Relaxed structures: amorphous Al54Hf41Ta5 oxide

A learned potential made each cell by melting and quenching, and DFT then relaxed it at 0 K.

A cell of the glass, with its volume free (Al20Hf15O65Ta2), relaxed in r2SCAN+rVV10:
102
Lattice="10.4791 0 0 0 10.4791 0 0 0 10.4791" pbc="T T T"
O 2.531 7.414 0.035
O 6.617 8.34 0.002
O 6.284 0.838 0.074
Al 9.444 3.598 0.146
Al 6.261 4.652 0.137
Al 3.196 0.888 0.214
O 1.414 0.5 0.329
O 9.017 9.954 0.3
O 3.184 2.643 0.708
O 7.865 4.328 0.901
O 5.454 5.988 1.106
Hf 7.742 0.671 1.33
O 4.624 8.461 1.511
O 5.456 3.621 1.607
O 10.448 3.791 1.621
Al 9.559 7.895 1.619
O 0.987 8.75 1.633
O 4.199 0.684 1.736
O 2.725 5.158 1.661
Al 6.186 7.494 1.758
O 0.041 6.384 1.866
Hf 1.819 3.223 2.093
O 7.903 7.332 2.249
Hf 2.258 7.063 2.287
Al 4.674 2.24 2.463
Al 7.174 4.007 2.513
Al 4.48 5.046 2.483
O 7.239 2.211 2.609
O 6.962 9.945 2.726
O 1.673 1.415 2.943
O 9.497 0.993 3.022
O 9.507 8.905 3.202
Hf 4.874 9.85 3.171
O 3.593 3.432 3.324
Ta 10.193 5.179 3.303
Hf 0.721 10.189 3.277
O 6.081 4.972 3.546
O 3.8 6.375 3.517
O 2.945 8.917 3.532
O 8.654 3.997 3.557
O 5.847 7.959 3.55
Al 7.731 8.508 3.64
O 5.241 1.369 3.933
O 1.071 3.976 3.984
O 1.272 6.497 3.959
Ta 8.308 1.865 4.224
O 9.426 6.204 4.732
Hf 4.014 7.714 5.015
O 0.737 0.022 5.292
O 7.677 0.468 5.279
Hf 2.744 3.43 5.316
Al 6.035 4.881 5.287
O 7.011 3.081 5.378
O 5.047 9.496 5.353
O 7.657 8.265 5.466
Al 5.361 2.122 5.562
O 9.516 2.529 5.57
O 4.726 3.802 5.784
O 3.578 1.669 5.904
Hf 0.923 6.342 5.964
O 5.162 6.363 6
O 2.317 7.82 6.103
Al 0.282 1.483 6.221
Al 8.644 6.971 6.207
O 2.333 4.984 6.383
O 7.431 5.429 6.377
Al 8.467 3.845 6.484
O 10.173 7.86 6.544
Hf 6.692 9.703 6.586
O 1.379 2.7 6.771
O 9.953 4.881 6.791
Hf 1.059 9.281 7.113
O 5.671 1.112 7.174
Al 3.78 0.852 7.42
O 2.845 9.936 7.441
O 10.372 0.55 7.612
Hf 6.071 6.588 7.789
O 8.087 2.946 7.925
O 8.089 7.39 8
O 5.632 8.546 7.963
Hf 0.84 4.197 8.186
O 1.234 6.294 8.211
O 7.723 10.243 8.393
Hf 6.877 1.754 8.859
O 4.358 6.537 8.898
O 3.613 1.62 8.989
O 0.613 9.215 9.106
O 2.69 4.432 9.192
Al 2.643 6.195 9.215
O 6.996 5.617 9.316
Al 8.675 6.227 9.342
O 5.571 3.431 9.445
O 0.398 2.707 9.545
O 9.752 4.892 9.462
Hf 10.303 0.752 9.602
Al 3.833 3.224 9.641
Al 8.093 8.849 9.582
Hf 4.647 8.294 9.992
O 3.36 9.742 10.03
O 9.142 7.557 10.345
O 8.644 1.968 10.361
Al 1.702 9.097 10.472

A cell of the glass, with its volume free (Al20Hf15O65Ta2), relaxed in r2SCAN+rVV10:
102
Lattice="10.7007 0 0 0 10.7007 0 0 0 10.7007" pbc="T T T"
Al 5.639 9.405 0.032
O 5.103 7.716 0.064
O 0.348 3.72 0.243
Hf 8.643 9.852 0.239
O 2.605 5.243 0.305
O 10.354 0.404 0.403
O 7.998 1.289 0.465
Al 9.991 7.16 0.568
Al 3.34 0.891 0.748
Hf 9.868 2.349 0.91
O 4.233 10.06 1.065
O 7.178 5.748 1.157
O 2.746 7.692 1.197
O 6.791 10.029 1.245
O 4.792 4.56 1.584
O 8.87 8.013 1.645
Al 6.638 4.049 1.657
O 0.434 6.489 1.727
Al 2.173 6.119 1.763
O 3.09 2.421 1.859
O 8.379 3.307 2.029
Al 3.057 9.2 2.095
O 2.192 0.101 2.161
O 5.803 2.433 2.477
Hf 6.942 0.785 2.596
O 0.149 1.948 2.69
Al 4.334 3.337 2.719
Hf 7.826 6.762 2.789
Al 1.852 1.687 2.933
O 8.764 0.18 3.048
O 6.278 7.915 3.133
O 1.958 5.431 3.417
O 9.396 5.44 3.399
O 6.899 4.823 3.523
Al 0.274 6.12 3.532
Al 8.557 3.902 3.724
O 2.715 8.519 3.656
O 5.967 10.468 4.087
O 4.214 4.252 4.19
Hf 9.688 1.306 4.371
O 7.71 2.311 4.377
O 2.232 2.564 4.517
O 0.065 7.586 4.553
O 9.97 3.285 4.746
Al 5.655 5.111 4.741
O 8.014 7.073 4.827
Al 2.547 4.448 4.934
Hf 6.583 8.533 4.947
O 2.996 0.049 5.13
Hf 1.538 9.067 5.068
O 0.521 0.23 5.241
Al 4.736 0.044 5.349
O 5.352 6.718 5.465
O 0.958 5.062 5.737
Al 9.35 7.695 5.812
Al 2.034 1.375 5.92
O 8.317 9.173 6.034
O 4.98 9.167 6.108
O 6.163 4.226 6.195
O 8.879 1.147 6.311
O 5.515 1.276 6.309
O 2.422 7.707 6.286
Hf 7.248 2.402 6.407
Al 10.563 3.725 6.412
Al 4.16 7.66 6.423
O 3.471 4.97 6.5
O 0.081 8.58 6.82
O 0.986 2.462 6.923
O 8.774 3.771 6.946
O 9.543 6.439 7.103
Hf 0.895 6.543 7.195
Hf 9.598 10.286 7.294
O 3.08 1.204 7.456
Ta 5.017 5.07 7.617
O 4.455 7.028 7.993
O 0.607 0.338 8.198
O 0.151 4.616 8.193
O 7.048 5.566 8.348
Hf 4.918 1.149 8.403
O 6.907 1.827 8.364
O 4.837 3.389 8.381
Al 1.792 1.846 8.527
Ta 8.92 4.957 8.541
O 1.664 6.285 8.997
O 8.766 10.301 8.984
O 2.429 3.368 9.238
O 5.33 10.16 9.179
O 2.513 8.873 9.412
O 8.826 3.386 9.647
O 4.823 5.501 9.631
Al 1.307 4.601 9.761
Al 7.401 2.388 9.93
Hf 3.341 7.179 9.92
Hf 0.982 10.042 9.861
O 9.158 6.145 10.043
Hf 6.677 6.605 10.145
O 7.355 8.428 10.078
O 2.117 0.969 10.166
O 4.52 1.73 10.374
Hf 4.196 3.758 10.446
O 10.403 8.582 10.383
O 6.35 3.547 10.657

A cell of the glass, with its volume free (Al20Hf15O65Ta2), relaxed in r2SCAN+rVV10:
102
Lattice="10.5242 0 0 0 10.5242 0 0 0 10.5242" pbc="T T T"
O 10.481 4.136 0.107
O 6.117 3.278 0.201
O 2.837 9.872 0.154
O 8.484 2.111 0.44
Al 9.916 1.093 0.463
Ta 6.148 1.384 0.573
O 1.075 1.739 0.781
O 0.504 8.517 0.76
O 8.127 4.941 0.982
O 5.317 10.097 0.962
Al 6.315 4.643 1.317
O 3.454 7.627 1.266
O 6.397 7.881 1.283
Al 2.137 8.832 1.323
Al 0.868 3.429 1.477
O 9.015 7.144 1.58
O 2.591 3.613 1.655
Hf 2.807 5.739 1.705
O 9.827 0.258 2.02
O 4.664 4.886 2.038
O 7.211 0.694 2.14
O 0.871 5.391 2.212
O 5.139 1.963 2.399
Al 4.029 3.271 2.562
Hf 9.395 5.378 2.599
Hf 9.923 8.769 2.568
O 10.068 3.19 2.671
Hf 6.298 9.392 2.66
O 1.519 9.017 2.937
O 6.817 3.881 2.96
Al 10.086 1.515 3.312
O 8.005 8.714 3.481
O 3.012 6.475 3.742
O 4.719 8.779 3.702
Hf 6.874 1.953 3.76
O 10.15 7.055 3.824
O 1.11 1.248 4.092
O 3.485 3.232 4.243
O 8.125 5.66 4.25
O 10.1 9.748 4.445
Al 1.395 9.916 4.447
O 6.052 0.275 4.523
O 8.753 1.421 4.476
Al 6.648 4.736 4.54
Al 4.594 7.181 4.545
O 3.03 0.024 4.803
O 5.036 5.391 4.844
Hf 1.343 6.649 4.945
O 1.274 4.623 5.17
O 6.341 7.491 5.218
Hf 8.356 7.524 5.174
O 6.913 3.238 5.448
Al 3.437 4.673 5.397
Hf 2.487 1.932 5.471
O 1.489 8.535 5.625
Ta 4.71 9.967 5.618
Al 9.255 0.176 5.775
O 4.167 8.178 6.05
O 2.888 6.098 6.366
O 10.158 6.909 6.395
O 0.859 2.39 6.62
O 8.788 9.083 6.572
O 4.06 0.992 6.684
O 3.287 3.494 6.739
Al 0.51 4.087 6.675
O 9.282 4.404 6.697
O 0.231 0.037 6.846
Al 0.241 8.692 6.889
O 8.146 0.934 7.032
O 7.665 6.772 7.141
O 5.969 9.607 7.11
Hf 7.879 2.922 7.314
Hf 5.693 7.406 7.335
Al 9.128 5.952 7.572
O 5.253 5.531 7.758
O 5.959 2.842 8.045
Al 0.388 1.366 8.107
O 1.132 4.977 8.083
Hf 4.025 2.354 8.293
Hf 7.62 9.818 8.289
Hf 3.165 5.738 8.365
O 0.797 8.241 8.444
O 9.591 2.579 8.587
O 2.091 1.541 8.764
O 3.984 7.562 8.792
O 7.726 4.342 8.867
Al 5.862 4.425 9.131
O 6.436 8.177 9.152
O 3.976 4.131 9.298
O 9.499 6.22 9.293
O 10.32 0.211 9.514
O 6.815 0.584 9.531
Al 0.537 5.48 9.662
O 8.705 8.733 9.716
Al 10.462 8.963 9.704
Al 8.842 3.589 10.077
O 4.243 1.558 10.229
O 2.113 5.936 10.272
Al 2.513 1.042 10.409
O 6.031 5.799 10.391
Hf 7.795 6.96 10.489
Hf 4.79 8.407 10.475

A cell of the glass, with its volume free (Al20Hf15O65Ta2), relaxed in r2SCAN+rVV10:
102
Lattice="10.5981 0 0 0 10.5981 0 0 0 10.5981" pbc="T T T"
Al 6.885 7.17 0.111
O 8.595 3.569 0.195
Hf 3.572 7.93 0.243
Al 1.528 1.198 0.315
O 2.792 5.451 0.577
O 5.153 6.634 0.701
O 9.978 7.827 0.745
O 1.34 2.896 0.822
O 5.84 3.903 0.93
O 6.432 8.783 0.977
O 5.846 0.775 1.143
Al 4.133 0.587 1.188
Hf 7.184 2.352 1.234
Hf 9.371 5.225 1.194
O 7.622 6.142 1.384
O 9.586 1.741 1.53
O 1.253 10.575 1.491
O 3.9 9.48 1.665
O 2.126 7.819 1.906
Al 0.338 7.769 2.153
Al 0.325 2.744 2.349
Hf 5.633 5.439 2.343
O 0.307 6.043 2.466
O 8.369 10.162 2.493
O 3.353 1.24 2.622
Hf 2.499 5.631 2.579
O 4.021 4.24 2.742
O 9.71 4.023 2.798
Ta 6.751 9.385 2.776
Hf 2.299 9.75 2.919
Al 9.073 1.045 3.197
O 7.6 2.18 3.205
O 1.672 3.729 3.244
O 4.186 6.639 3.273
O 0.344 8.862 3.5
Al 3.32 2.793 3.561
O 7.183 7.801 3.603
O 0.127 1.612 3.745
O 6.85 4.965 3.797
O 5.865 10.447 4.043
O 4.983 2.624 4.422
Hf 0.15 4.962 4.416
O 1.813 6.146 4.494
O 3.345 9.632 4.682
O 8.96 0.196 4.884
Hf 6.876 3.231 4.901
O 2.631 1.826 5.003
O 9.276 6.009 5.012
Al 10.195 9.492 4.953
Hf 4.541 0.778 5.25
Hf 7.299 6.475 5.231
Al 0.911 1.559 5.337
Hf 3.692 6.842 5.333
O 1.071 10.266 5.558
O 5.522 7.29 5.653
O 8.673 2.797 5.808
O 0.68 3.541 5.926
O 9.338 8.575 6.143
O 6.777 4.715 6.26
O 3.612 5.148 6.313
O 6.353 1.679 6.382
Al 2.591 9.691 6.401
Hf 8.287 0.961 6.689
O 2.665 7.967 6.741
O 10.553 1.341 6.901
O 4.218 10.359 6.939
O 3.816 2.35 7.212
Hf 2.462 3.85 7.243
Al 9.887 3.129 7.29
O 7.616 6.835 7.256
Al 5.435 2.329 7.833
O 7.549 10.039 7.832
O 9.046 4.643 7.873
O 1.461 5.762 7.853
Ta 8.594 8.314 7.857
Al 7.284 5.075 7.966
O 2.123 10.427 8.056
Al 2.493 7.086 8.238
Al 0.476 0.297 8.256
O 8.776 2.053 8.347
O 0.685 3.558 8.518
O 5.969 3.818 8.534
Al 10.488 5.36 8.595
Al 3.808 0.163 8.717
O 9.866 7.05 8.717
O 10.141 9.473 8.7
O 5.436 0.999 8.947
O 3.969 6.684 9.075
O 3.17 3.945 9.196
O 6.697 5.889 9.463
O 7.602 8.354 9.582
O 0.26 1.175 9.734
O 1.845 8.013 9.657
O 4.523 9.352 9.686
Al 0.092 8.182 9.816
Hf 4.85 4.987 9.85
Hf 6.565 10.156 9.885
Al 9.307 1.963 10.131
O 3.171 0.957 10.325
Al 1.728 4.221 10.25
O 7.871 0.968 10.439
O 0.209 5.225 10.363

A cell of the glass, with its volume free (Al19Hf15O61Ta), relaxed in r2SCAN+rVV10:
96
Lattice="10.2866 0 0 0 10.2866 0 0 0 10.2866" pbc="T T T"
O 8.624 5.607 0.033
Hf 2.429 7.905 0.06
Hf 6.648 4.716 0.444
Al 9.646 7.095 0.382
O 4.991 1.22 0.45
O 6.062 6.741 0.633
O 8.966 0.197 0.67
O 0.508 8.641 0.732
Al 4.625 9.838 0.65
O 9.886 3.493 0.955
O 2.939 9.745 1.113
Hf 8.443 2.005 1.284
Al 1.964 0.88 1.449
O 2.697 4.897 1.442
O 8.512 8.047 1.416
O 0.19 6.213 1.849
O 5.589 8.978 1.849
Al 6.905 7.732 1.868
O 3.048 2.186 1.952
O 5.382 3.789 2.035
O 2.937 7.327 2.003
Al 4.942 2.004 2.091
Al 9.567 9.419 2.124
O 6.747 1.528 2.244
O 0.551 0.586 2.484
O 7.537 4.912 2.476
Al 2.696 3.771 2.684
Hf 9.552 4.598 2.701
O 8.988 2.605 3.189
Hf 4.415 7.951 3.249
Hf 1.304 7.038 3.283
O 4.673 0.759 3.412
O 1.105 3.638 3.459
O 8.321 9.879 3.473
O 6.581 7.333 3.553
O 0.06 8.518 3.555
Hf 5.958 4.543 3.834
Hf 6.692 0.62 4.047
Hf 0.349 1.807 4.113
O 3.857 3.827 4.091
O 2.889 8.82 4.112
O 9.921 5.757 4.347
O 4.712 6.318 4.505
O 6.414 2.805 4.563
O 2.151 5.869 4.615
O 2.295 1.342 4.698
Al 3.627 0.042 4.776
O 5.397 9.15 4.903
Al 9.467 9.096 4.96
Al 3.277 2.683 5.301
O 9.87 0.474 5.432
O 10.074 3.041 5.737
O 7.037 5.721 5.677
Ta 6.297 7.508 5.654
O 8.092 8.371 5.837
O 7.299 0.957 5.939
O 4.498 1.52 5.866
Hf 0.61 4.897 5.871
Hf 3.528 5.51 6.074
O 2.37 3.759 6.323
Al 6.138 2.324 6.382
O 0.32 8.413 6.385
O 5.143 4.072 6.527
O 3.228 9.796 6.574
Hf 9.037 1.744 6.937
O 4.816 6.88 6.909
Al 1.553 9.535 6.998
O 7.565 3.215 7.114
Al 6.72 4.732 7.131
O 1.944 6.261 7.059
Al 4.165 0.712 7.436
O 9.876 5.512 7.525
Al 8.234 8.741 7.62
O 0.874 0.738 7.692
O 6.576 8.229 7.676
Al 0.556 7.1 7.913
O 5.681 1.451 8.019
O 8.665 0.07 8.133
O 9.988 2.721 8.513
O 3.272 1.71 8.564
O 1.57 8.691 8.599
Al 1.518 2.142 8.749
O 6.527 5.471 8.685
O 9.332 7.989 8.812
Hf 5.352 7.126 8.935
Al 4.854 2.265 9.344
O 1.832 3.847 9.289
Hf 10.129 4.503 9.442
Hf 10.222 9.98 9.424
O 3.536 6.357 9.493
O 4.36 8.813 9.549
O 0.84 6.437 9.67
O 4.722 3.923 9.815
Al 3.145 4.713 10.097
O 1.173 1.136 10.196
O 7.367 2.961 10.22

A cell of the glass, with its volume free (Al20Hf15O65Ta2), relaxed in r2SCAN+rVV10:
102
Lattice="10.693 0 0 0 10.693 0 0 0 10.693" pbc="T T T"
O 1.337 4.284 0.074
O 5.593 8.094 0.054
O 8.776 0.83 0.277
O 9.749 5.217 0.649
O 7.098 5.879 0.565
O 4.237 10.69 0.574
Hf 7.711 2.425 0.824
O 0.245 2.129 1
O 8.162 8.643 0.975
Hf 4.867 1.879 1.102
O 1.03 9.147 1.08
O 4.227 6.269 1.35
O 5.945 3.578 1.485
O 2.828 2.102 1.618
Al 5.774 5.293 1.568
Hf 2.432 10.509 1.563
Hf 0.013 3.992 1.812
Hf 1.651 7.327 1.946
O 6.738 1.11 1.982
O 3.234 8.738 2.151
O 8.765 3.206 2.309
O 1.44 5.294 2.459
Al 7.956 8.77 2.772
O 6.178 9.135 2.924
O 0.062 7.597 2.98
O 6.022 6.114 3.111
Hf 4.701 7.651 3.054
O 4.555 1.165 3.159
O 2.069 0.442 3.413
Al 2.953 2.131 3.516
O 8.653 10.15 3.597
O 2.979 6.801 3.717
Hf 6.231 0.333 3.774
O 3.887 3.787 3.821
O 9.813 4.872 3.821
O 1.27 3.091 3.947
O 8.147 7.428 3.916
Al 8.484 3.707 3.953
Hf 2.28 5.043 4.272
O 6.962 4.265 4.6
Hf 9.979 6.721 4.557
O 9.105 2.383 4.928
O 5.241 7.607 5.04
Al 9.748 10.233 5.003
Hf 6.806 6.241 5.051
Al 2.246 0.3 5.173
O 6.456 1.869 5.157
Al 0.156 2.403 5.16
O 0.463 0.663 5.394
O 3.261 1.738 5.362
O 10.623 8.717 5.447
Hf 5.065 3.358 5.482
O 1.07 6.299 5.551
O 2.869 9.401 5.555
O 5.85 9.996 5.662
O 8.519 0.074 6.127
Al 7.923 1.75 6.212
O 3.071 4.303 6.187
O 8.647 6.181 6.186
Al 4.487 8.777 6.182
O 5.422 5.279 6.283
Ta 1.408 8.153 6.592
O 0.253 3.368 6.657
O 3.241 7.426 6.911
O 8.275 8.458 7.214
Al 1.828 3.734 7.294
Ta 7.048 9.825 7.278
O 8.201 3.074 7.378
O 5.292 3.019 7.64
Hf 3.901 5.706 7.575
O 7.039 1.011 7.727
O 5.409 8.715 7.728
Al 9.113 6.97 7.757
O 1.59 9.521 7.824
O 0.182 7.467 8.027
Al 9.77 3.396 8.08
O 2.397 2.431 8.242
O 4.278 0.343 8.3
O 1.966 5.179 8.313
Al 4.092 2.026 8.48
Al 6.852 2.579 8.62
O 9.904 5.062 8.745
O 10.548 2.243 9.144
O 4.618 5.874 9.326
O 8.235 6.861 9.312
O 7.076 9.664 9.367
Al 0.759 5.51 9.648
Hf 4.896 9.748 9.6
Hf 1.102 8.872 9.699
O 10.019 9.884 9.676
O 7.831 3.639 9.809
O 3.244 8.475 9.841
O 6.237 1.724 10.137
O 3.927 2.665 10.136
Al 8.484 5.261 10.153
O 1.547 0.392 10.346
Al 10.437 0.931 10.338
Hf 1.924 2.486 10.336
Al 8.44 9.911 10.44
Al 4.191 7.077 10.473
O 1.208 6.96 10.555
Al 7.208 7.517 10.612
